Relaxed crystal structures

CuSc2TeO6 (P42/mnm), relaxed in r2SCAN+rVV10:
{"group": "P4_2/mnm", "cell": {"a": 5.317, "c": 8.741}, "sites": [["Cu", "2a", 0, 0, 0], ["Sc", "4d", 0, 0.5, 0.25], ["Te", "2b", 0, 0, 0.5], ["O", "4f", 0.2392, 0.2392, 0], ["O", "8j", 0.2112, 0.2112, 0.3382]]}

CuSc2TeO6 (P-1), relaxed in r2SCAN+rVV10:
{"group": "P-1", "cell": {"a": 5.198, "b": 5.162, "c": 11.604, "alpha": 75.04, "beta": 88.97, "gamma": 118.21}, "sites": [["Sc", "2i", 0.3221, 0.6505, 0.0257], ["Sc", "2i", 0.9341, 0.8633, 0.1941], ["Cu", "2i", 0.5885, 0.1882, 0.2267], ["Te", "2i", 0.2137, 0.4003, 0.3971], ["O", "2i", 0.3033, 0.955, 0.0972], ["O", "2i", 0.9241, 0.2567, 0.1133], ["O", "2i", 0.6347, 0.5658, 0.1111], ["O", "2i", 0.9189, 0.4717, 0.3335], ["O", "2i", 0.226, 0.1309, 0.316], ["O", "2i", 0.5556, 0.781, 0.3187]]}

CuSc2TeO6 (Pbcm), relaxed in r2SCAN+rVV10:
{"group": "Pbcm", "cell": {"a": 5.065, "b": 7.215, "c": 13.426}, "sites": [["Cu", "4a", 0, 0.5, 0.5], ["Sc", "8e", 0.517, 0.6543, 0.5944], ["Te", "4d", 0.9648, 0.8866, 0.75], ["O", "8e", 0.1743, 0.5407, 0.6521], ["O", "8e", 0.6666, 0.4008, 0.5594], ["O", "4c", 0.8155, 0.75, 0.5], ["O", "4d", 0.6773, 0.7092, 0.75]]}

CuSc2TeO6 (Pca21), relaxed in r2SCAN+rVV10:
{"group": "Pca2_1", "cell": {"a": 7.191, "b": 5.183, "c": 13.166}, "sites": [["Sc", "4a", 0.499, 0.0019, 0.497], ["Cu", "4a", 0.6488, 0.51, 0.5842], ["Sc", "4a", 0.6724, 0.5141, 0.8952], ["Te", "4a", 0.9004, 0.9696, 0.7436], ["O", "4a", 0.5531, 0.1764, 0.6399], ["O", "4a", 0.5516, 0.1668, 0.8483], ["O", "4a", 0.3948, 0.6555, 0.5534], ["O", "4a", 0.4158, 0.6911, 0.9079], ["O", "4a", 0.7445, 0.7993, 0.4974], ["O", "4a", 0.7232, 0.6997, 0.7533]]}

CuSc2TeO6 (P21/c), relaxed in r2SCAN+rVV10:
{"group": "P2_1/c", "cell": {"a": 5.217, "b": 7.122, "c": 13.25, "beta": 87.2}, "sites": [["Sc", "2a", 0, 0.5, 0.5], ["Sc", "2c", 0, 0, 0.5], ["Cu", "4e", 0.5079, 0.657, 0.5925], ["Sc", "4e", 0.511, 0.6653, 0.9041], ["Te", "4e", 0.9775, 0.902, 0.7534], ["O", "4e", 0.1662, 0.5619, 0.6438], ["O", "4e", 0.1762, 0.5376, 0.8522], ["O", "4e", 0.6803, 0.4159, 0.5886], ["O", "4e", 0.6688, 0.3928, 0.9415], ["O", "4e", 0.7982, 0.7489, 0.496], ["O", "4e", 0.716, 0.7155, 0.7668]]}

Sc2TeO6 (P42/mnm), no spin, relaxed in r2SCAN+rVV10:
{"group": "P4_2/mnm", "cell": {"a": 4.725, "c": 9.448}, "sites": [["Te", "2a", 0, 0, 0], ["Sc", "4e", 0, 0, 0.3349], ["O", "4f", 0.2891, 0.2891, 0], ["O", "8j", 0.3114, 0.3114, 0.3462]]}

CuSc2TeO6 (Cm), relaxed in r2SCAN+rVV10:
{"group": "Cm", "cell": {"a": 6.649, "b": 6.649, "c": 43.242, "beta": 91.23}, "sites": [["Sc", "2a", 0.001, 0, 0.004], ["O", "2a", 0.3046, 0, 0.0056], ["O", "2a", 0.6981, 0, 0.0052], ["Te", "2a", 0.5073, 0, 0.0376], ["O", "4b", 0.5066, 0.2907, 0.0383], ["Sc", "2a", 0.0126, 0, 0.075], ["O", "2a", 0.3238, 0, 0.0718], ["O", "2a", 0.7003, 0, 0.0718], ["Sc", "2a", 0.5175, 0, 0.1114], ["O", "4b", 0.518, 0.3112, 0.1143], ["Te", "2a", 0.0227, 0, 0.1481], ["O", "2a", 0.3121, 0, 0.1479], ["O", "2a", 0.7332, 0, 0.1479], ["Sc", "2a", 0.5278, 0, 0.1841], ["O", "4b", 0.5274, 0.3113, 0.1817], ["Sc", "2a", 0.033, 0, 0.2214], ["O", "2a", 0.3447, 0, 0.2239], ["O", "2a", 0.722, 0, 0.2239], ["Te", "2a", 0.538, 0, 0.2576], ["O", "4b", 0.538, 0.2896, 0.2576], ["Sc", "2a", 0.0431, 0, 0.2938], ["O", "2a", 0.354, 0, 0.2912], ["O", "2a", 0.7314, 0, 0.2913], ["Sc", "2a", 0.5482, 0, 0.3309], ["O", "4b", 0.5486, 0.3113, 0.3335], ["Te", "2a", 0.0533, 0, 0.3672], ["O", "2a", 0.3429, 0, 0.3672], ["O", "2a", 0.7637, 0, 0.3672], ["Sc", "2a", 0.5584, 0, 0.4034], ["O", "4b", 0.558, 0.3113, 0.4009], ["Sc", "2a", 0.0635, 0, 0.4406], ["O", "2a", 0.3752, 0, 0.4431], ["O", "2a", 0.7526, 0, 0.4431], ["Te", "2a", 0.5686, 0, 0.4768], ["O", "4b", 0.5686, 0.2896, 0.4768], ["Sc", "2a", 0.0736, 0, 0.5131], ["O", "2a", 0.3846, 0, 0.5105], ["O", "2a", 0.762, 0, 0.5105], ["Sc", "2a", 0.5788, 0, 0.5502], ["O", "4b", 0.5792, 0.3113, 0.5528], ["Te", "2a", 0.0839, 0, 0.5865], ["O", "2a", 0.3734, 0, 0.5864], ["O", "2a", 0.7943, 0, 0.5864], ["Sc", "2a", 0.589, 0, 0.6226], ["O", "4b", 0.5886, 0.3113, 0.6202], ["Sc", "2a", 0.0941, 0, 0.6599], ["O", "2a", 0.4057, 0, 0.6623], ["O", "2a", 0.7832, 0, 0.6623], ["Te", "2a", 0.5991, 0, 0.696], ["O", "4b", 0.5991, 0.2895, 0.6961], ["Sc", "2a", 0.1038, 0, 0.7327], ["O", "2a", 0.4147, 0, 0.7296], ["O", "2a", 0.7924, 0, 0.7297], ["Sc", "2a", 0.6076, 0, 0.769], ["O", "4b", 0.6114, 0.3117, 0.7722], ["Te", "2a", 0.1157, 0, 0.8064], ["O", "2a", 0.4057, 0, 0.8061], ["O", "2a", 0.8247, 0, 0.8053], ["Sc", "2a", 0.6263, 0, 0.84], ["O", "4b", 0.6165, 0.3034, 0.8387], ["Cu", "4b", 0.542, 0.3139, 0.8831], ["Cu", "2a", 0.3663, 0, 0.9069], ["Cu", "2a", 0.7377, 0, 0.9048], ["Cu", "2a", 0.3108, 0, 0.96], ["Cu", "2a", 0.6838, 0, 0.9586], ["Cu", "4b", 1.0048, 0.1883, 0.9373]]}

CuSc2TeO6 (Pca21), relaxed in r2SCAN+rVV10:
{"group": "Pca2_1", "cell": {"a": 5.76, "b": 5.334, "c": 15.314}, "sites": [["Cu", "4a", 0.2202, 0.7695, 0], ["Sc", "4a", 0.6561, 0.7482, 0.9066], ["Sc", "4a", 0.2297, 0.7685, 0.2646], ["Te", "4a", 0.739, 0.7373, 0.1289], ["O", "4a", 0.9433, 0.9154, 0.9554], ["O", "4a", 0.5323, 0.6376, 0.0353], ["O", "4a", 0.2994, 0.6041, 0.8837], ["O", "4a", 0.1715, 0.9131, 0.1294], ["O", "4a", 0.5367, 0.5926, 0.2152], ["O", "4a", 0.8932, 0.8992, 0.284]]}

CuSc2TeO6 (Pc), relaxed in r2SCAN+rVV10:
{"group": "Pc", "cell": {"a": 30.133, "b": 5.393, "c": 5.774, "beta": 92.43}, "sites": [["Cu", "2a", 0, 0.7674, 0.22], ["Cu", "2a", 0.1257, 0.7508, 0.2526], ["Cu", "2a", 0.2485, 0.7498, 0.2805], ["Cu", "2a", 0.3713, 0.7467, 0.3078], ["Te", "2a", 0.0655, 0.7442, 0.7523], ["Te", "2a", 0.1874, 0.756, 0.7546], ["Te", "2a", 0.3098, 0.7442, 0.8053], ["Te", "2a", 0.4325, 0.7627, 0.8094], ["Sc", "2a", 0.502, 0.7304, 0.3304], ["Sc", "2a", 0.5747, 0.7532, 0.7303], ["Sc", "2a", 0.6272, 0.749, 0.2905], ["Sc", "2a", 0.701, 0.7497, 0.6986], ["Sc", "2a", 0.7536, 0.749, 0.2609], ["Sc", "2a", 0.8274, 0.7509, 0.6692], ["Sc", "2a", 0.8801, 0.7509, 0.231], ["Sc", "2a", 0.953, 0.7503, 0.6443], ["O", "2a", 0.9781, 0.9137, 0.9378], ["O", "2a", 0.0187, 0.6407, 0.5365], ["O", "2a", 0.9422, 0.6003, 0.2872], ["O", "2a", 0.0647, 0.9082, 0.1898], ["O", "2a", 0.1111, 0.6384, 0.5532], ["O", "2a", 0.1405, 0.8582, 0.9515], ["O", "2a", 0.1871, 0.5935, 0.3135], ["O", "2a", 0.2333, 0.8596, 0.9745], ["O", "2a", 0.2631, 0.6418, 0.5875], ["O", "2a", 0.3098, 0.9061, 0.2469], ["O", "2a", 0.3557, 0.6387, 0.6068], ["O", "2a", 0.3857, 0.8591, 1.0081], ["O", "2a", 0.4335, 0.5865, 0.3711], ["O", "2a", 0.4771, 0.9044, 0.0199], ["O", "2a", 0.5132, 0.5956, 0.6653], ["O", "2a", 0.6011, 0.55, 0.0084], ["O", "2a", 0.6384, 0.9028, 0.6478], ["O", "2a", 0.5626, 0.8988, 0.3676], ["O", "2a", 0.727, 0.9503, 0.9799], ["O", "2a", 0.7649, 0.5982, 0.6191], ["O", "2a", 0.6894, 0.5976, 0.3403], ["O", "2a", 0.8537, 0.5498, 0.95], ["O", "2a", 0.891, 0.9014, 0.5911], ["O", "2a", 0.8156, 0.9018, 0.3108]]}

Sc2TeO6 (P-31c), no spin, relaxed in r2SCAN+rVV10:
{"group": "P-31c", "cell": {"a": 5.205, "c": 8.968}, "sites": [["Sc", "2b", 0, 0, 0], ["Sc", "2c", "1/3", "2/3", 0.25], ["Te", "2d", "2/3", "1/3", 0.25], ["O", "12i", 0.3574, 0.0253, 0.1314]]}

CuSc2TeO6 (P-1), relaxed in r2SCAN+rVV10:
{"group": "P-1", "cell": {"a": 4.755, "b": 4.736, "c": 42.703, "alpha": 90.9, "beta": 90.24, "gamma": 89.85}, "sites": [["Te", "1a", 0, 0, 0], ["O", "2i", 0.2889, 0.2879, 0], ["Sc", "2i", 0.5013, 0.5051, 0.0364], ["O", "2i", 0.8134, 0.194, 0.034], ["O", "2i", 0.1891, 0.8156, 0.034], ["Sc", "2i", 0.0027, 0.0104, 0.074], ["O", "2i", 0.3151, 0.3216, 0.0764], ["O", "2i", 0.6905, 0.6998, 0.0764], ["Te", "2i", 0.5041, 0.5155, 0.1103], ["O", "2i", 0.7934, 0.2271, 0.1104], ["O", "2i", 0.2147, 0.8038, 0.1104], ["Sc", "2i", 0.0054, 0.0206, 0.1468], ["O", "2i", 0.3176, 0.3311, 0.1443], ["O", "2i", 0.6931, 0.7094, 0.1443], ["Sc", "2i", 0.5068, 0.5258, 0.1842], ["O", "2i", 0.8192, 0.2155, 0.1868], ["O", "2i", 0.1945, 0.8368, 0.1868], ["Te", "2i", 0.0082, 0.031, 0.2208], ["O", "2i", 0.2974, 0.3186, 0.2206], ["O", "2i", 0.7189, 0.7433, 0.2206], ["Sc", "2i", 0.5094, 0.5361, 0.2567], ["O", "2i", 0.8222, 0.2253, 0.2548], ["O", "2i", 0.1967, 0.8465, 0.2548], ["Sc", "2i", 0.0105, 0.0419, 0.2952], ["O", "2i", 0.3251, 0.3501, 0.2968], ["O", "2i", 0.6977, 0.7326, 0.2967], ["Te", "2i", 0.5133, 0.546, 0.3303], ["O", "2i", 0.8041, 0.2619, 0.3313], ["O", "2i", 0.2215, 0.8308, 0.3312], ["Sc", "2i", 0.0172, 0.0471, 0.3696], ["O", "2i", 0.3272, 0.3575, 0.3647], ["O", "2i", 0.6987, 0.7485, 0.3643], ["Sc", "2i", 0.5114, 0.5598, 0.4019], ["O", "2i", 0.816, 0.2641, 0.4066], ["O", "2i", 0.1932, 0.8445, 0.4079], ["O", "2i", 0.4107, 0.4622, 0.4496], ["Cu", "2i", -0.0634, 0.0143, 0.4404], ["Cu", "2i", 0.6707, 0.6574, 0.4735], ["Cu", "2i", 0.5047, 0.1462, 0.4747], ["Cu", "2i", 0.0314, 0.5115, 0.4336], ["Te", "1b", 0, 0, 0.5]]}

CuSc2TeO6 (Pc), relaxed in r2SCAN+rVV10:
{"group": "Pc", "cell": {"a": 7.277, "b": 5.185, "c": 7.222, "beta": 113.79}, "sites": [["Sc", "2a", 0.994, 0.0008, 0.497], ["Sc", "2a", 0.7836, 0.4844, 0.2476], ["Cu", "2a", 0.1436, 0.5027, 0.7121], ["Te", "2a", 0.4893, 0.0197, 0.894], ["O", "2a", 0.2749, 0.1872, 0.6752], ["O", "2a", 0.0865, 0.6472, 0.4368], ["O", "2a", 0.9928, 0.8017, 0.7449], ["O", "2a", 0.6929, 0.8334, 0.3281], ["O", "2a", 0.8129, 0.306, 0.5148], ["O", "2a", 0.5225, 0.274, 0.0906]]}

CuSc2TeO6 (P21/c), relaxed in r2SCAN:
{"group": "P2_1/c", "cell": {"a": 5.242, "b": 7.147, "c": 13.35, "beta": 87.04}, "sites": [["Sc", "2a", 0, 0.5, 0.5], ["Sc", "2c", 0, 0, 0.5], ["Cu", "4e", 0.5061, 0.6563, 0.5904], ["Sc", "4e", 0.5111, 0.6651, 0.9048], ["Te", "4e", 0.9726, 0.9036, 0.7536], ["O", "4e", 0.1658, 0.5629, 0.6435], ["O", "4e", 0.178, 0.5365, 0.8524], ["O", "4e", 0.6785, 0.416, 0.5867], ["O", "4e", 0.6691, 0.3931, 0.9427], ["O", "4e", 0.7986, 0.7488, 0.4955], ["O", "4e", 0.7156, 0.7171, 0.7685]]}

CuSc2TeO6 (Pbca), relaxed in r2SCAN+rVV10:
{"group": "Pbca", "cell": {"a": 10.39, "b": 7.189, "c": 13.178}, "sites": [["Sc", "4a", 0, 0.5, 0.5], ["Sc", "4b", 0, 0, 0.5], ["Cu", "8c", 0.2561, 0.6494, 0.5885], ["Sc", "8c", 0.2556, 0.6696, 0.9004], ["Te", "8c", 0.482, 0.8972, 0.7458], ["O", "8c", 0.0909, 0.5518, 0.6441], ["O", "8c", 0.0787, 0.5522, 0.8529], ["O", "8c", 0.3277, 0.3954, 0.5574], ["O", "8c", 0.3449, 0.4147, 0.9136], ["O", "8c", 0.3996, 0.7468, 0.5003], ["O", "8c", 0.3456, 0.7237, 0.7576]]}

CuSc2TeO6 (Pnma), relaxed in r2SCAN+rVV10:
{"group": "Pnma", "cell": {"a": 6.262, "b": 21.288, "c": 7.603}, "sites": [["Cu", "4c", 0.0726, 0.25, 0.1788], ["Cu", "4c", 0.3257, 0.25, 0.8517], ["Sc", "8d", 0.0523, 0.6526, 0.1108], ["Sc", "8d", 0.1133, 0.6452, 0.6165], ["Te", "8d", 0.2376, 0.5271, 0.9306], ["O", "4c", 0.4073, 0.25, 0.606], ["O", "4c", 0.3838, 0.25, 0.1076], ["O", "8d", 0.0055, 0.551, 0.0856], ["O", "8d", 0.0581, 0.1623, 0.1567], ["O", "8d", 0.1364, 0.5538, 0.7106], ["O", "8d", 0.1675, 0.1126, 0.4979], ["O", "8d", 0.2163, 0.6598, 0.3499]]}

ZnSc2O3(TeO3) (P21/c), no spin, relaxed in r2SCAN+rVV10:
{"group": "P2_1/c", "cell": {"a": 5.276, "b": 7.154, "c": 13.102, "beta": 90.27}, "sites": [["Sc", "2a", 0, 0.5, 0.5], ["Sc", "2c", 0, 0, 0.5], ["Zn", "4e", 0.5175, 0.6601, 0.6143], ["Sc", "4e", 0.5028, 0.6696, 0.9099], ["Te", "4e", 0.9628, 0.8867, 0.7556], ["O", "4e", 0.1621, 0.5593, 0.6482], ["O", "4e", 0.167, 0.5334, 0.8533], ["O", "4e", 0.683, 0.4187, 0.5856], ["O", "4e", 0.6577, 0.3907, 0.9413], ["O", "4e", 0.8153, 0.7509, 0.4865], ["O", "4e", 0.6786, 0.7184, 0.7584]]}

ZnSc2O3(TeO3) (Pnma), no spin, relaxed in r2SCAN+rVV10:
{"group": "Pnma", "cell": {"a": 6.288, "b": 21.71, "c": 7.516}, "sites": [["Zn", "4c", 0.0672, 0.25, 0.1605], ["Zn", "4c", 0.3013, 0.25, 0.8448], ["Sc", "8d", 0.0336, 0.6466, 0.1173], ["Sc", "8d", 0.104, 0.6461, 0.6173], ["Te", "8d", 0.2364, 0.529, 0.9286], ["O", "4c", 0.4702, 0.25, 0.6216], ["O", "4c", 0.4018, 0.25, 0.1059], ["O", "8d", 0.0049, 0.5492, 0.09], ["O", "8d", 0.0657, 0.1611, 0.1505], ["O", "8d", 0.13, 0.5552, 0.708], ["O", "8d", 0.1773, 0.1132, 0.4967], ["O", "8d", 0.2064, 0.6553, 0.3475]]}
